Relaxed crystal structures

Na4FeO5 (P4/n), relaxed in r2SCAN+U:
{"group": "P4/n", "origin": 2, "cell": {"a": 7.1, "c": 4.78}, "sites": [["Na", "8g", 0.0461, 0.6566, 0.247], ["Fe", "2c", 0.25, 0.25, 0.3032], ["O", "2c", 0.25, 0.25, 0.6646], ["O", "8g", 0.009, 0.3235, 0.243]]}

Na2BaFeO5 (P4/nmm), relaxed in r2SCAN+U:
{"group": "P4/nmm", "origin": 2, "cell": {"a": 5.704, "c": 7.42}, "sites": [["Ba", "2a", 0.75, 0.25, 0], ["Na", "2b", 0.75, 0.25, 0.5], ["Na", "2c", 0.25, 0.25, 0.6988], ["Fe", "2c", 0.25, 0.25, 0.2469], ["O", "2c", 0.25, 0.25, 0.0125], ["O", "8j", 0.4672, 0.4672, 0.2886]]}

Na4FeO5 (P-1), relaxed in r2SCAN+U:
{"group": "P-1", "cell": {"a": 5.696, "b": 8.284, "c": 5.509, "alpha": 101.05, "beta": 100.92, "gamma": 110.18}, "sites": [["Fe", "2i", 0.17, 0.1979, 0.091], ["Na", "2i", 0.5941, 0.594, 0.3045], ["Na", "2i", 0.5881, 0.095, 0.8108], ["Na", "2i", 0.814, 0.2956, 0.423], ["Na", "1b", 0, 0, 0.5], ["Na", "1c", 0, 0.5, 0], ["O", "2i", 0.5052, 0.3034, 0.0742], ["O", "2i", 0.1731, 0.3963, 0.2978], ["O", "2i", 0.8564, 0.0421, 0.1224], ["O", "2i", 0.3812, 0.1635, 0.3776], ["O", "2i", 0.0259, 0.2421, 0.8031]]}

KNa3FeO5 (P-1), relaxed in r2SCAN+U:
{"group": "P-1", "cell": {"a": 6.043, "b": 8.309, "c": 5.716, "alpha": 101.54, "beta": 99.06, "gamma": 111}, "sites": [["Fe", "2i", 0.1721, 0.1968, 0.0835], ["Na", "2i", 0.5987, 0.595, 0.3031], ["Na", "2i", 0.6214, 0.0986, 0.8381], ["K", "2i", 0.8098, 0.2992, 0.4379], ["Na", "1b", 0, 0, 0.5], ["Na", "1c", 0, 0.5, 0], ["O", "2i", 0.488, 0.2931, 0.0535], ["O", "2i", 0.1915, 0.402, 0.2838], ["O", "2i", 0.8704, 0.0445, 0.1253], ["O", "2i", 0.3485, 0.1547, 0.3553], ["O", "2i", 0.0363, 0.2436, 0.8136]]}

Na5Li3Fe2O10 (P-1), relaxed in r2SCAN+U:
{"group": "P-1", "cell": {"a": 5.58, "b": 8.051, "c": 5.189, "alpha": 101.97, "beta": 99.53, "gamma": 112.57}, "sites": [["Fe", "2i", 0.1876, 0.205, 0.0958], ["Li", "2i", 0.6025, 0.5927, 0.3273], ["Na", "2i", 0.5867, 0.0968, 0.7998], ["Na", "2i", 0.8232, 0.3015, 0.4303], ["Li", "1b", 0, 0, 0.5], ["Na", "1c", 0, 0.5, 0], ["O", "2i", 0.5333, 0.3254, 0.0814], ["O", "2i", 0.2056, 0.4166, 0.3162], ["O", "2i", 0.8566, 0.044, 0.1379], ["O", "2i", 0.381, 0.1704, 0.4013], ["O", "2i", 0.0459, 0.2402, 0.7857]]}

Na4FeO5 (C2/m), relaxed in r2SCAN+U:
{"group": "C2/m", "cell": {"a": 5.592, "b": 15.62, "c": 5.567, "beta": 110.37}, "sites": [["Fe", "4g", 0, 0.0979, 0], ["Na", "4g", 0, 0.2962, 0], ["Na", "2b", 0, 0.5, 0], ["Na", "4h", 0, 0.409, 0.5], ["Na", "4h", 0, 0.205, 0.5], ["Na", "2c", 0, 0, 0.5], ["O", "4i", 0.1948, 0, 0.1939], ["O", "8j", 0.2111, 0.1746, 0.218], ["O", "8j", 0.2019, 0.1024, 0.7983]]}

Na4FeO5 (I4), relaxed in r2SCAN+U:
{"group": "I4", "cell": {"a": 7.099, "c": 4.782}, "sites": [["Na", "8c", 0.4066, 0.2039, 0.99], ["Fe", "2a", 0, 0, 0.0394], ["O", "2a", 0, 0, 0.4007], ["O", "8c", 0.0735, 0.2409, -0.0208]]}

Na4FeO5 (P-1), relaxed in r2SCAN+U:
{"group": "P-1", "cell": {"a": 7.155, "b": 7.061, "c": 4.775, "alpha": 89.61, "beta": 89.29, "gamma": 88.29}, "sites": [["Fe", "2i", 0.2672, 0.2613, 0.3031], ["Na", "2i", 0.0399, 0.6556, 0.2476], ["Na", "2i", 0.8354, 0.0406, 0.2513], ["Na", "2i", 0.4473, 0.8462, 0.2453], ["Na", "2i", 0.6474, 0.4505, 0.2449], ["O", "2i", 0.2592, 0.2572, 0.6648], ["O", "2i", 1.0143, 0.3112, 0.2402], ["O", "2i", 0.1694, 0.0255, 0.2381], ["O", "2i", 0.4997, 0.1716, 0.2465], ["O", "2i", 0.322, 0.5029, 0.2464]]}

Na2LaFeO6 (P21/m), relaxed in r2SCAN+U:
{"group": "P2_1/m", "cell": {"a": 5.733, "b": 5.597, "c": 8.026, "beta": 93.64}, "sites": [["Na", "2e", 0.2482, 0.25, 0.2292], ["Na", "2e", 0.7488, 0.25, 0.9542], ["La", "2e", 0.7652, 0.25, 0.4722], ["Fe", "2e", 0.2158, 0.25, 0.7492], ["O", "2e", 0.171, 0.25, 0.9578], ["O", "2e", 0.3442, 0.25, 0.533], ["O", "4f", 0.0013, 0.0244, 0.684], ["O", "4f", 0.4499, 0.0194, 0.7665]]}
